Relaxed structures from a DFT study of S on As's site at the As core of the perfect 60° dislocation in GaAs (F-43m)

They can include metastable forms and reference structures, such as a clean host or a free molecule. Learned potentials proposed many of the starting structures, and made any amorphous part.

The defect in the dipole's cell (As287Ga288S, charge +1), relaxed in r2SCAN:
576
Lattice="18.9511 -19.7375 -0.8986 22.6495 19.7375 0.508 0 0 16.0337" pbc="T T T"
As 24.822 -0.434 -0.229
As 23.017 -3.71 0.012
Ga 18.34 -2.878 -0.002
Ga 25.322 -2.871 0.014
Ga 23.183 -6.174 0.141
As 16.103 -3.752 0.085
As 20.641 -16.856 0.211
Ga 23.015 -16.021 0.206
As 23.187 -13.557 0.237
As 25.608 -10.28 0.232
Ga 20.928 -9.452 0.223
As 20.875 -6.991 0.163
As 27.959 -6.923 0.207
Ga 16.271 -6.194 0.225
As 30.338 -3.436 0.189
Ga 16.123 -16.033 0.269
As 16.275 -13.579 0.327
Ga 25.552 -12.77 0.253
Ga 18.578 -12.738 0.266
As 18.623 -10.283 0.268
Ga 27.954 -9.442 0.271
Ga 30.301 -5.993 0.273
Ga 14.07 -9.48 0.388
As 14.015 -7.057 0.391
Ga 11.669 -3.007 0.413
As 11.151 -0.636 0.407
As 11.785 -10.285 0.512
Ga 32.879 -2.737 0.494
Ga 9.472 -6.364 0.631
As 7.163 -7.046 0.724
As 9.488 -3.967 0.736
As 40.43 -0.434 0.665
As 33.505 -0.316 0.737
Ga 35.916 0.448 0.694
As 36.461 2.871 0.838
Ga 5.159 -2.867 0.865
Ga 1.199 0.447 1.048
Ga 32.139 3.971 1.008
Ga 34.444 7.045 0.962
As 5.692 -0.449 1.085
Ga 8.092 0.301 1.058
As 29.903 3.111 1.144
As 32.132 6.36 1.061
As 8.821 2.698 1.169
Ga 27.563 7.075 1.241
Ga 29.816 10.28 1.164
Ga 11.368 3.449 1.269
As 11.313 5.997 1.252
Ga 13.654 6.922 1.327
As 13.658 9.443 1.276
As 27.524 9.497 1.257
Ga 16.004 10.271 1.349
Ga 25.33 13.585 1.339
Ga 25.446 3.743 1.413
As 18.408 6.153 1.408
As 25.315 6.188 1.353
Ga 20.714 6.983 1.404
As 20.671 9.444 1.377
Ga 22.975 10.28 1.351
As 23.028 12.737 1.38
As 16.065 12.76 1.355
Ga 18.425 13.558 1.397
As 25.497 16.039 1.419
As 14.442 -0.546 1.542
As 16.257 2.837 1.461
As 23.211 2.86 1.504
Ga 18.561 3.688 1.491
As 18.623 16.023 1.458
Ga 20.996 16.866 1.466
Ga 16.675 0.391 1.667
Ga 23.619 0.421 1.732
As 21.361 -0.441 1.75
As 28.274 -0.358 1.773
As 19.521 -3.716 2.024
Ga 21.798 -2.882 1.986
As 26.606 -3.658 2.063
Ga 14.944 -2.93 2.075
Ga 28.95 -2.771 2.121
Ga 30.27 0.903 2.066
Ga 19.533 -16.018 2.224
Ga 22.036 -12.732 2.242
As 22.093 -10.268 2.23
Ga 24.424 -9.456 2.225
As 17.423 -7.012 2.229
As 24.391 -6.98 2.161
Ga 19.701 -6.171 2.16
Ga 26.717 -6.139 2.186
As 17.2 -16.88 2.26
As 19.708 -13.561 2.264
Ga 15.181 -12.728 2.346
As 29.119 -10.321 2.295
Ga 17.485 -9.459 2.277
As 31.477 -6.888 2.308
As 15.201 -10.294 2.376
Ga 12.876 -6.272 2.414
As 12.76 -3.856 2.395
Ga 10.638 -9.523 2.539
Ga 33.855 -6.121 2.454
As 34.017 -3.636 2.505
As 10.616 -7.12 2.6
Ga 36.453 -2.86 2.569
As 36.974 -0.429 2.687
Ga 39.355 0.424 2.678
Ga 6.08 -6.207 2.752
Ga 8.468 -3.127 2.783
Ga 32.573 0.732 2.785
As 6.156 -3.761 2.851
Ga 35.463 3.792 2.863
As 35.54 6.214 2.944
As 2.271 -0.412 3.049
As 33.172 3.087 2.981
S 9.038 -0.75 3.128
Ga 4.639 0.448 3.082
As 5.193 2.869 3.109
Ga 7.634 3.62 3.137
Ga 30.996 7.115 3.088
As 30.965 9.518 3.146
Ga 28.761 3.904 3.166
As 7.76 6.107 3.163
As 28.718 6.312 3.227
Ga 10.139 6.888 3.234
As 12.675 2.714 3.309
As 24.116 9.459 3.347
Ga 12.489 10.319 3.259
Ga 26.397 10.308 3.278
As 26.43 12.748 3.326
Ga 13.126 0.252 3.4
As 26.598 2.913 3.423
Ga 15.002 3.641 3.423
As 14.881 6.123 3.356
As 21.885 6.161 3.413
Ga 17.211 6.968 3.399
Ga 24.164 7.008 3.361
As 17.181 9.444 3.362
Ga 19.511 10.264 3.381
As 19.573 12.73 3.398
Ga 21.902 13.565 3.394
Ga 24.431 16.891 3.44
As 19.767 2.858 3.521
Ga 22.042 3.704 3.493
As 22.098 16.024 3.46
As 17.892 -0.447 3.717
Ga 20.156 0.412 3.713
Ga 27.043 0.497 3.725
As 24.822 -0.434 3.78
As 23.017 -3.71 4.021
Ga 18.341 -2.88 4.007
Ga 25.323 -2.871 4.023
As 16.103 -3.752 4.097
As 20.642 -16.856 4.22
Ga 23.016 -16.019 4.219
As 23.187 -13.556 4.246
As 25.608 -10.279 4.24
Ga 20.928 -9.452 4.232
As 20.876 -6.992 4.172
As 27.96 -6.923 4.215
Ga 16.271 -6.195 4.234
Ga 23.183 -6.174 4.15
As 30.339 -3.435 4.197
Ga 16.123 -16.033 4.278
As 16.275 -13.579 4.337
Ga 25.552 -12.769 4.262
Ga 18.578 -12.738 4.276
As 18.624 -10.283 4.277
Ga 27.954 -9.442 4.28
Ga 30.302 -5.992 4.281
Ga 14.071 -9.483 4.396
As 14.015 -7.059 4.401
Ga 11.659 -3.041 4.419
As 11.12 -0.656 4.41
As 11.785 -10.286 4.52
Ga 32.879 -2.737 4.503
Ga 9.469 -6.365 4.621
As 7.16 -7.046 4.734
As 40.432 -0.433 4.674
As 33.505 -0.316 4.746
Ga 35.916 0.448 4.703
As 9.471 -3.966 4.758
As 36.461 2.872 4.847
Ga 5.171 -2.861 4.889
Ga 32.139 3.971 5.017
Ga 34.444 7.045 4.97
As 5.744 -0.445 5.059
Ga 8.158 0.34 5.097
Ga 1.2 0.446 5.06
As 8.836 2.739 5.127
As 32.131 6.36 5.069
As 29.903 3.11 5.153
Ga 27.563 7.075 5.249
Ga 29.815 10.28 5.172
Ga 11.38 3.462 5.279
As 11.318 6.004 5.261
Ga 13.658 6.926 5.337
As 13.659 9.445 5.285
As 27.523 9.497 5.266
Ga 25.333 13.587 5.348
Ga 25.446 3.742 5.421
As 18.407 6.151 5.417
As 25.315 6.188 5.362
Ga 20.714 6.982 5.412
As 20.671 9.444 5.385
Ga 16.005 10.273 5.358
Ga 22.975 10.281 5.359
As 23.029 12.739 5.388
As 16.066 12.761 5.363
Ga 18.426 13.558 5.405
As 25.506 16.042 5.426
As 16.251 2.838 5.473
As 23.211 2.859 5.513
Ga 18.559 3.686 5.501
As 18.624 16.023 5.467
Ga 20.998 16.866 5.475
As 14.402 -0.545 5.552
Ga 16.655 0.39 5.66
Ga 23.618 0.42 5.74
As 21.361 -0.442 5.757
As 28.274 -0.358 5.782
As 19.52 -3.716 6.034
Ga 21.797 -2.883 5.995
As 26.606 -3.658 6.072
Ga 14.93 -2.929 6.079
Ga 28.951 -2.771 6.13
Ga 30.27 0.904 6.076
Ga 19.534 -16.018 6.233
As 22.093 -10.268 6.239
Ga 24.425 -9.456 6.234
As 17.422 -7.012 6.238
As 24.391 -6.98 6.17
Ga 19.701 -6.171 6.169
Ga 26.718 -6.139 6.195
As 17.2 -16.879 6.269
As 19.709 -13.561 6.273
Ga 22.038 -12.732 6.252
As 29.12 -10.32 6.303
Ga 17.484 -9.459 6.286
As 31.478 -6.887 6.316
Ga 15.181 -12.728 6.356
As 15.2 -10.293 6.385
Ga 12.869 -6.272 6.42
As 12.75 -3.856 6.413
Ga 10.635 -9.517 6.544
Ga 33.856 -6.121 6.462
As 34.018 -3.636 6.513
As 10.607 -7.114 6.602
Ga 36.454 -2.859 6.578
As 36.975 -0.428 6.695
Ga 39.357 0.424 6.687
Ga 6.068 -6.216 6.765
Ga 8.445 -3.104 6.814
Ga 32.573 0.732 6.794
As 6.149 -3.782 6.868
Ga 35.463 3.792 6.871
As 2.296 -0.414 7.045
As 33.172 3.088 6.989
As 35.539 6.215 6.953
As 9.039 -0.742 7.11
Ga 4.679 0.439 7.078
As 5.206 2.865 7.113
Ga 7.652 3.607 7.145
Ga 30.996 7.115 7.096
Ga 28.761 3.903 7.174
As 7.764 6.1 7.166
As 28.718 6.311 7.236
Ga 10.14 6.889 7.245
As 30.963 9.518 7.154
As 12.674 2.712 7.327
Ga 12.489 10.32 7.268
Ga 26.392 10.302 7.287
As 26.422 12.739 7.337
As 26.598 2.913 7.431
Ga 14.996 3.644 7.437
As 14.882 6.127 7.366
As 21.883 6.159 7.421
Ga 17.212 6.969 7.408
Ga 24.162 7.005 7.37
As 17.182 9.446 7.371
As 24.112 9.455 7.356
Ga 19.512 10.265 7.389
As 19.574 12.731 7.406
Ga 21.903 13.566 7.402
Ga 24.437 16.892 7.447
Ga 13.153 0.249 7.462
As 19.765 2.858 7.53
Ga 22.041 3.702 7.501
As 22.103 16.025 7.467
As 17.881 -0.444 7.718
Ga 20.149 0.41 7.715
Ga 27.042 0.496 7.733
As 24.822 -0.435 7.788
As 23.017 -3.711 8.029
Ga 18.334 -2.877 8.012
Ga 25.323 -2.872 8.031
As 16.096 -3.75 8.102
As 20.648 -16.858 8.226
Ga 23.025 -16.025 8.226
As 25.61 -10.282 8.247
Ga 20.928 -9.453 8.241
As 20.875 -6.992 8.181
As 27.96 -6.923 8.224
Ga 16.267 -6.193 8.24
Ga 23.183 -6.176 8.159
As 30.339 -3.435 8.206
Ga 16.123 -16.032 8.287
As 16.275 -13.578 8.346
As 23.191 -13.56 8.253
Ga 25.556 -12.774 8.268
Ga 18.579 -12.738 8.285
As 18.624 -10.283 8.286
Ga 27.955 -9.442 8.288
Ga 30.302 -5.992 8.289
Ga 14.068 -9.479 8.403
As 14.01 -7.056 8.408
Ga 11.642 -3.021 8.437
As 11.133 -0.648 8.394
As 11.782 -10.282 8.526
Ga 32.88 -2.737 8.511
Ga 9.471 -6.375 8.64
As 7.159 -7.052 8.744
As 40.441 -0.434 8.677
Ga 35.918 0.449 8.711
As 9.47 -3.991 8.767
As 33.507 -0.315 8.754
Ga 5.165 -2.857 8.899
As 36.461 2.873 8.856
Ga 32.138 3.971 9.025
Ga 34.442 7.048 8.977
As 5.716 -0.442 9.093
Ga 8.133 0.343 9.095
Ga 1.215 0.443 9.059
As 32.131 6.36 9.077
As 8.827 2.746 9.158
As 29.903 3.11 9.161
Ga 29.812 10.277 9.182
Ga 11.363 3.461 9.29
As 11.318 6.006 9.271
Ga 13.656 6.928 9.346
Ga 27.562 7.073 9.257
As 13.66 9.447 9.293
As 27.521 9.493 9.275
Ga 25.445 3.741 9.429
As 18.408 6.154 9.426
As 25.314 6.186 9.37
Ga 20.714 6.983 9.421
As 20.67 9.444 9.393
Ga 16.005 10.274 9.366
Ga 22.974 10.28 9.368
As 23.027 12.738 9.397
As 16.067 12.762 9.371
Ga 18.427 13.559 9.414
Ga 25.329 13.587 9.358
As 25.501 16.04 9.437
As 16.255 2.839 9.482
As 23.21 2.859 9.521
Ga 18.559 3.689 9.51
As 18.626 16.024 9.474
Ga 21.001 16.867 9.481
As 14.441 -0.538 9.572
Ga 16.674 0.392 9.684
Ga 23.615 0.419 9.746
As 21.356 -0.442 9.762
As 28.274 -0.359 9.79
As 19.516 -3.715 10.039
Ga 21.794 -2.882 10.001
As 26.605 -3.659 10.08
Ga 14.932 -2.927 10.091
Ga 28.95 -2.772 10.138
Ga 30.27 0.903 10.083
Ga 19.538 -16.021 10.239
As 22.094 -10.27 10.247
Ga 24.427 -9.462 10.244
As 17.419 -7.01 10.245
As 24.392 -6.984 10.179
Ga 19.698 -6.17 10.175
Ga 26.718 -6.14 10.204
As 17.203 -16.88 10.276
As 19.711 -13.563 10.28
Ga 22.04 -12.735 10.259
As 29.12 -10.318 10.312
Ga 17.482 -9.457 10.294
As 31.478 -6.886 10.325
Ga 15.18 -12.726 10.364
As 15.198 -10.291 10.393
Ga 12.869 -6.265 10.431
As 12.75 -3.851 10.418
Ga 33.857 -6.12 10.471
As 34.019 -3.635 10.522
Ga 10.637 -9.522 10.556
As 10.613 -7.123 10.616
Ga 36.456 -2.859 10.585
As 36.979 -0.429 10.702
Ga 39.364 0.423 10.691
Ga 6.07 -6.212 10.771
Ga 8.455 -3.096 10.811
Ga 32.573 0.732 10.802
As 6.157 -3.78 10.873
Ga 35.462 3.795 10.879
As 33.172 3.089 10.998
As 35.538 6.218 10.961
As 9.044 -0.729 11.117
As 2.278 -0.415 11.063
Ga 4.651 0.44 11.094
As 5.206 2.864 11.125
Ga 30.995 7.114 11.105
Ga 7.651 3.621 11.158
Ga 28.761 3.902 11.183
As 7.762 6.109 11.181
As 28.718 6.31 11.244
As 30.964 9.516 11.163
As 12.671 2.711 11.331
Ga 10.14 6.893 11.253
Ga 12.49 10.321 11.276
Ga 26.393 10.303 11.295
As 26.424 12.739 11.345
As 26.597 2.912 11.439
Ga 14.993 3.643 11.443
As 14.881 6.126 11.373
As 21.884 6.16 11.43
Ga 17.21 6.97 11.416
Ga 24.162 7.006 11.378
As 17.182 9.446 11.379
As 24.112 9.455 11.365
Ga 19.511 10.265 11.398
As 19.573 12.731 11.415
Ga 21.901 13.565 11.411
Ga 13.145 0.244 11.457
As 19.767 2.859 11.538
Ga 22.042 3.704 11.51
As 22.098 16.024 11.477
Ga 24.432 16.89 11.457
As 17.895 -0.444 11.735
Ga 20.158 0.412 11.728
Ga 27.041 0.496 11.741
As 24.82 -0.435 11.795
As 23.015 -3.711 12.035
Ga 18.338 -2.878 12.022
Ga 25.321 -2.872 12.039
As 16.101 -3.751 12.111
As 20.645 -16.858 12.236
Ga 23.022 -16.024 12.231
Ga 20.928 -9.452 12.248
As 20.874 -6.991 12.188
As 27.96 -6.924 12.233
Ga 16.268 -6.193 12.25
Ga 23.182 -6.175 12.166
As 30.339 -3.435 12.214
Ga 16.123 -16.033 12.293
As 23.19 -13.56 12.264
Ga 25.556 -12.779 12.284
Ga 18.579 -12.739 12.291
As 18.623 -10.283 12.292
As 25.61 -10.285 12.261
Ga 27.954 -9.443 12.298
Ga 30.301 -5.992 12.298
As 16.275 -13.578 12.352
Ga 14.068 -9.478 12.413
As 14.011 -7.055 12.418
Ga 11.646 -3.016 12.441
As 11.133 -0.643 12.414
As 11.783 -10.283 12.54
Ga 32.88 -2.737 12.519
Ga 9.472 -6.373 12.648
As 7.161 -7.052 12.75
As 40.434 -0.434 12.69
Ga 35.919 0.448 12.717
As 9.474 -3.989 12.768
As 33.507 -0.315 12.762
Ga 5.166 -2.858 12.9
As 36.462 2.873 12.862
Ga 32.138 3.971 13.034
Ga 34.443 7.047 12.988
As 5.713 -0.443 13.1
Ga 8.132 0.337 13.1
Ga 1.204 0.444 13.073
As 32.131 6.36 13.086
As 8.825 2.742 13.168
As 29.903 3.111 13.17
Ga 29.813 10.277 13.189
Ga 11.361 3.459 13.293
As 11.317 6.005 13.277
Ga 27.562 7.073 13.266
As 13.659 9.447 13.301
As 27.522 9.494 13.283
Ga 25.446 3.741 13.438
As 18.407 6.154 13.434
As 25.314 6.187 13.378
Ga 13.655 6.927 13.353
Ga 20.714 6.983 13.429
As 20.67 9.444 13.402
Ga 16.005 10.273 13.375
Ga 22.974 10.28 13.376
As 23.027 12.738 13.406
As 16.066 12.761 13.38
Ga 18.426 13.559 13.422
Ga 25.33 13.587 13.365
As 25.502 16.04 13.445
As 16.255 2.838 13.488
As 23.211 2.859 13.529
Ga 18.559 3.689 13.517
As 18.624 16.023 13.484
Ga 20.997 16.866 13.491
As 14.444 -0.541 13.573
Ga 16.676 0.391 13.692
As 21.361 -0.441 13.774
As 28.273 -0.358 13.798
Ga 23.619 0.42 13.757
As 19.52 -3.716 14.049
Ga 21.797 -2.882 14.01
As 26.605 -3.658 14.088
Ga 14.938 -2.926 14.097
Ga 28.95 -2.771 14.146
Ga 30.27 0.903 14.09
Ga 19.534 -16.019 14.247
As 24.39 -6.98 14.186
Ga 19.7 -6.171 14.184
Ga 26.717 -6.139 14.212
As 17.2 -16.88 14.284
As 19.708 -13.562 14.288
Ga 22.037 -12.732 14.266
As 22.093 -10.268 14.255
As 29.119 -10.323 14.321
Ga 17.484 -9.458 14.302
Ga 24.424 -9.457 14.251
As 17.422 -7.012 14.253
As 31.477 -6.888 14.334
Ga 15.181 -12.727 14.372
As 15.2 -10.292 14.401
Ga 12.871 -6.264 14.441
As 12.755 -3.85 14.422
Ga 33.855 -6.122 14.479
As 34.017 -3.636 14.53
Ga 10.637 -9.516 14.568
As 10.611 -7.113 14.63
Ga 36.453 -2.86 14.594
As 36.974 -0.429 14.711
Ga 39.356 0.424 14.702
Ga 6.073 -6.211 14.776
Ga 8.46 -3.094 14.805
Ga 32.573 0.732 14.81
As 6.161 -3.777 14.876
Ga 35.463 3.792 14.887
As 33.172 3.088 15.006
As 35.539 6.215 14.969
As 9.067 -0.733 15.132
As 2.276 -0.415 15.075
Ga 4.65 0.442 15.094
As 5.199 2.863 15.135
Ga 30.996 7.116 15.114
Ga 7.649 3.592 15.174
Ga 28.761 3.904 15.192
As 7.764 6.089 15.199
As 30.965 9.519 15.172
As 12.672 2.711 15.334
As 28.718 6.312 15.253
Ga 10.138 6.886 15.261
Ga 12.488 10.318 15.285
Ga 26.394 10.304 15.303
As 26.598 2.913 15.448
Ga 14.995 3.643 15.449
As 14.881 6.125 15.381
As 21.884 6.16 15.438
Ga 17.211 6.969 15.424
Ga 24.163 7.006 15.386
As 17.181 9.445 15.388
As 24.114 9.456 15.373
Ga 19.511 10.265 15.406
As 19.573 12.731 15.424
As 26.426 12.741 15.352
Ga 21.901 13.565 15.419
Ga 13.147 0.247 15.451
As 19.768 2.858 15.546
Ga 22.042 3.704 15.518
As 22.097 16.024 15.485
Ga 24.43 16.89 15.463
As 17.895 -0.445 15.744
Ga 20.158 0.412 15.738
Ga 27.043 0.497 15.75
